Relaxed structures from a DFT study of CH3C(C)CH2 adsorbed on Ru(10-11)

They can include metastable forms and reference structures, such as a clean host or a free molecule. Learned potentials proposed many of the starting structures, and made any amorphous part.

A slab (C4H5Ru56), relaxed in rev-vdW-DF2 with the first 28 atoms held:
65
Lattice="9.7555 0 0 -4.8777 9.4871 0 0 0 22.5" pbc="T T F"
Ru 3.493 0 6
Ru 8.371 1.355 6
Ru 3.493 2.711 6
Ru -1.385 4.066 6
Ru 3.493 5.421 6
Ru -1.385 6.777 6
Ru 3.493 8.132 6
Ru 0.866 0 6.343
Ru 5.743 1.355 6.343
Ru 0.866 2.711 6.343
Ru 5.744 4.066 6.343
Ru 0.866 5.421 6.343
Ru 5.744 6.777 6.343
Ru 0.866 8.132 6.343
Ru 7.241 0 8.058
Ru 2.363 1.355 8.058
Ru 7.241 2.711 8.058
Ru 2.363 4.066 8.058
Ru -2.515 5.421 8.058
Ru 2.363 6.777 8.058
Ru -2.515 8.132 8.058
Ru 4.614 0 8.401
Ru -0.264 1.355 8.401
Ru 4.614 2.711 8.401
Ru -0.264 4.066 8.401
Ru 4.614 5.421 8.401
Ru -0.264 6.777 8.401
Ru 4.614 8.132 8.401
Ru 1.231 0.003 10.138
Ru 6.093 1.366 10.133
Ru 6.095 4.068 10.139
Ru 1.223 5.434 10.14
Ru 1.236 2.713 10.158
Ru 6.085 6.78 10.153
Ru 1.209 8.143 10.15
Ru 8.354 0.012 10.485
Ru 3.47 1.35 10.484
Ru -1.395 2.727 10.455
Ru 3.473 4.074 10.489
Ru -1.402 5.419 10.493
Ru 3.468 6.783 10.494
Ru -1.41 8.134 10.494
Ru 5 0.007 12.15
Ru 4.995 2.709 12.139
Ru 5.016 5.415 12.148
Ru 0.123 6.8 12.143
Ru 5.014 8.128 12.147
Ru 0.123 1.37 12.184
Ru 0.162 4.059 12.18
Ru 2.362 5.49 12.419
Ru -2.543 6.772 12.423
Ru 2.337 8.15 12.419
Ru -2.524 9.466 12.435
Ru 7.196 1.331 12.461
Ru 2.401 2.724 12.486
Ru 7.235 4.079 12.475
C -1.183 2.662 13.299
C 0.952 3.348 14.142
C -0.125 2.307 14.206
H 1.971 2.947 14.479
H 0.8 4.264 14.74
H 8.739 0.609 15.203
C -0.242 1.37 15.377
H 0.714 0.859 15.572
H -0.51 1.945 16.282

A slab (C4H5Ru56), relaxed in rev-vdW-DF2 with the first 28 atoms held:
65
Lattice="9.7555 0 0 -4.8777 9.4871 0 0 0 22.5" pbc="T T F"
Ru 3.493 0 6
Ru 8.371 1.355 6
Ru 3.493 2.711 6
Ru -1.385 4.066 6
Ru 3.493 5.421 6
Ru -1.385 6.777 6
Ru 3.493 8.132 6
Ru 0.866 0 6.343
Ru 5.743 1.355 6.343
Ru 0.866 2.711 6.343
Ru 5.744 4.066 6.343
Ru 0.866 5.421 6.343
Ru 5.744 6.777 6.343
Ru 0.866 8.132 6.343
Ru 7.241 0 8.058
Ru 2.363 1.355 8.058
Ru 7.241 2.711 8.058
Ru 2.363 4.066 8.058
Ru -2.515 5.421 8.058
Ru 2.363 6.777 8.058
Ru -2.515 8.132 8.058
Ru 4.614 0 8.401
Ru -0.264 1.355 8.401
Ru 4.614 2.711 8.401
Ru -0.264 4.066 8.401
Ru 4.614 5.421 8.401
Ru -0.264 6.777 8.401
Ru 4.614 8.132 8.401
Ru 6.091 1.363 10.148
Ru 6.1 4.079 10.144
Ru 6.093 6.779 10.142
Ru 1.235 8.149 10.115
Ru 1.212 0.001 10.159
Ru 1.221 2.715 10.151
Ru 1.233 5.432 10.159
Ru 8.347 0.008 10.489
Ru 3.463 1.363 10.495
Ru 8.352 2.719 10.487
Ru 3.46 4.066 10.484
Ru -1.401 5.411 10.464
Ru 3.47 6.787 10.488
Ru -1.413 8.133 10.479
Ru 5.003 0.014 12.135
Ru 0.127 1.335 12.139
Ru 5.016 2.721 12.14
Ru 4.997 5.432 12.141
Ru 0.14 4.054 12.237
Ru 0.103 6.817 12.158
Ru 5.019 8.119 12.155
Ru 7.209 1.353 12.42
Ru 2.378 2.662 12.436
Ru 7.202 4.053 12.444
Ru 2.318 8.145 12.416
Ru -2.542 9.483 12.429
Ru 2.387 5.442 12.481
Ru -2.521 6.791 12.504
C -1.048 5.556 13.335
C 1.015 4.532 14.212
C -0.442 4.677 14.292
H 1.58 5.519 14.329
H 1.45 3.753 14.851
H 7.472 3.852 15.099
C -1.211 3.918 15.343
H -0.816 2.9 15.473
H -1.122 4.451 16.307

A slab (C4H5Ru56), relaxed in rev-vdW-DF2 with the first 28 atoms held:
65
Lattice="9.7555 0 0 -4.8777 9.4871 0 0 0 22.5" pbc="T T F"
Ru 3.493 0 6
Ru 8.371 1.355 6
Ru 3.493 2.711 6
Ru -1.385 4.066 6
Ru 3.493 5.421 6
Ru -1.385 6.777 6
Ru 3.493 8.132 6
Ru 0.866 0 6.343
Ru 5.743 1.355 6.343
Ru 0.866 2.711 6.343
Ru 5.744 4.066 6.343
Ru 0.866 5.421 6.343
Ru 5.744 6.777 6.343
Ru 0.866 8.132 6.343
Ru 7.241 0 8.058
Ru 2.363 1.355 8.058
Ru 7.241 2.711 8.058
Ru 2.363 4.066 8.058
Ru -2.515 5.421 8.058
Ru 2.363 6.777 8.058
Ru -2.515 8.132 8.058
Ru 4.614 0 8.401
Ru -0.264 1.355 8.401
Ru 4.614 2.711 8.401
Ru -0.264 4.066 8.401
Ru 4.614 5.421 8.401
Ru -0.264 6.777 8.401
Ru 4.614 8.132 8.401
Ru 1.225 2.71 10.136
Ru 6.094 4.074 10.138
Ru 6.095 6.776 10.131
Ru 1.228 8.142 10.142
Ru 1.205 0.001 10.15
Ru 6.088 1.366 10.154
Ru 1.238 5.429 10.16
Ru 8.341 0.008 10.495
Ru 3.468 1.357 10.494
Ru 8.353 2.721 10.492
Ru 3.472 4.067 10.488
Ru -1.393 5.413 10.456
Ru 3.469 6.792 10.481
Ru -1.402 8.13 10.489
Ru 0.125 1.345 12.143
Ru 5.015 2.729 12.149
Ru 4.997 5.429 12.136
Ru 4.999 8.136 12.15
Ru 5.012 0.018 12.15
Ru 0.161 4.086 12.183
Ru 0.119 6.776 12.182
Ru 7.215 1.367 12.426
Ru 2.362 2.654 12.419
Ru 2.352 8.164 12.435
Ru -2.543 9.478 12.42
Ru 7.234 4.061 12.481
Ru 2.401 5.421 12.489
Ru -2.561 6.808 12.455
C -1.178 5.471 13.299
C 0.965 4.821 14.145
C -0.129 5.843 14.209
H 1.975 5.231 14.494
H 0.817 3.896 14.731
H -1.047 7.529 15.201
C -0.264 6.778 15.379
H 0.685 7.301 15.575
H -0.526 6.201 16.285

A slab (C4H5Ru56), relaxed in rev-vdW-DF2 with the first 28 atoms held:
65
Lattice="9.7555 0 0 -4.8777 9.4871 0 0 0 22.5" pbc="T T F"
Ru 3.493 0 6
Ru 8.371 1.355 6
Ru 3.493 2.711 6
Ru -1.385 4.066 6
Ru 3.493 5.421 6
Ru -1.385 6.777 6
Ru 3.493 8.132 6
Ru 0.866 0 6.343
Ru 5.743 1.355 6.343
Ru 0.866 2.711 6.343
Ru 5.744 4.066 6.343
Ru 0.866 5.421 6.343
Ru 5.744 6.777 6.343
Ru 0.866 8.132 6.343
Ru 7.241 0 8.058
Ru 2.363 1.355 8.058
Ru 7.241 2.711 8.058
Ru 2.363 4.066 8.058
Ru -2.515 5.421 8.058
Ru 2.363 6.777 8.058
Ru -2.515 8.132 8.058
Ru 4.614 0 8.401
Ru -0.264 1.355 8.401
Ru 4.614 2.711 8.401
Ru -0.264 4.066 8.401
Ru 4.614 5.421 8.401
Ru -0.264 6.777 8.401
Ru 4.614 8.132 8.401
Ru 1.228 0.016 10.141
Ru 6.103 4.071 10.142
Ru 1.231 8.141 10.133
Ru 6.11 1.355 10.164
Ru 1.233 2.72 10.158
Ru 1.215 5.424 10.155
Ru 6.095 6.784 10.152
Ru 3.475 1.361 10.47
Ru -1.39 2.721 10.478
Ru 3.473 4.075 10.487
Ru -1.403 5.434 10.479
Ru 3.468 6.777 10.49
Ru -1.399 8.147 10.492
Ru 3.478 9.485 10.478
Ru 0.126 1.354 12.125
Ru 5.005 5.431 12.137
Ru 0.123 6.784 12.143
Ru 4.999 8.138 12.145
Ru 5.005 0.05 12.236
Ru 5.03 2.708 12.154
Ru 0.114 4.077 12.151
Ru 7.272 1.365 12.436
Ru 7.22 4.076 12.421
Ru 2.329 5.45 12.424
Ru -2.545 6.765 12.425
Ru 2.32 8.149 12.426
Ru -2.521 9.41 12.454
Ru 2.387 2.761 12.566
C 3.675 1.216 13.371
C 3.357 2.075 14.482
H 1.246 1.515 14.703
C 1.964 2.339 14.707
H 5.394 2.746 14.878
C 4.394 2.762 15.336
H 1.708 3.167 15.374
H 4.111 3.806 15.535
H 4.445 2.234 16.304

A slab (C4H5Ru56), relaxed in rev-vdW-DF2 with the first 28 atoms held:
65
Lattice="9.7555 0 0 -4.8777 9.4871 0 0 0 22.5" pbc="T T F"
Ru 3.493 0 6
Ru 8.371 1.355 6
Ru 3.493 2.711 6
Ru -1.385 4.066 6
Ru 3.493 5.421 6
Ru -1.385 6.777 6
Ru 3.493 8.132 6
Ru 0.866 0 6.343
Ru 5.743 1.355 6.343
Ru 0.866 2.711 6.343
Ru 5.744 4.066 6.343
Ru 0.866 5.421 6.343
Ru 5.744 6.777 6.343
Ru 0.866 8.132 6.343
Ru 7.241 0 8.058
Ru 2.363 1.355 8.058
Ru 7.241 2.711 8.058
Ru 2.363 4.066 8.058
Ru -2.515 5.421 8.058
Ru 2.363 6.777 8.058
Ru -2.515 8.132 8.058
Ru 4.614 0 8.401
Ru -0.264 1.355 8.401
Ru 4.614 2.711 8.401
Ru -0.264 4.066 8.401
Ru 4.614 5.421 8.401
Ru -0.264 6.777 8.401
Ru 4.614 8.132 8.401
Ru 6.109 4.076 10.148
Ru 1.215 5.425 10.146
Ru 1.245 8.127 10.118
Ru 1.229 0.014 10.164
Ru 6.117 1.359 10.156
Ru 1.221 2.713 10.151
Ru 6.092 6.786 10.155
Ru 8.348 0.001 10.474
Ru 3.463 1.364 10.489
Ru 8.348 2.713 10.489
Ru 3.468 4.075 10.468
Ru -1.407 5.432 10.494
Ru 3.484 6.776 10.491
Ru -1.411 8.144 10.488
Ru 0.092 1.357 12.138
Ru 0.148 4.059 12.146
Ru 5.013 5.438 12.141
Ru 0.137 6.78 12.134
Ru 5.016 8.15 12.146
Ru 0.148 9.44 12.148
Ru 4.983 2.76 12.152
Ru 7.248 4.128 12.432
Ru 2.339 5.424 12.422
Ru -2.533 6.792 12.431
Ru 2.373 8.079 12.418
Ru 2.367 0.017 12.482
Ru 7.237 1.367 12.525
Ru 2.356 2.743 12.517
C 5.449 1.303 13.556
C 3.067 1.593 14.215
H 2.977 0.455 14.335
C 4.488 2.029 14.309
H 2.404 2.024 14.985
H 5.885 3.372 15.269
C 4.867 2.986 15.412
H 4.173 3.839 15.454
H 4.827 2.462 16.383
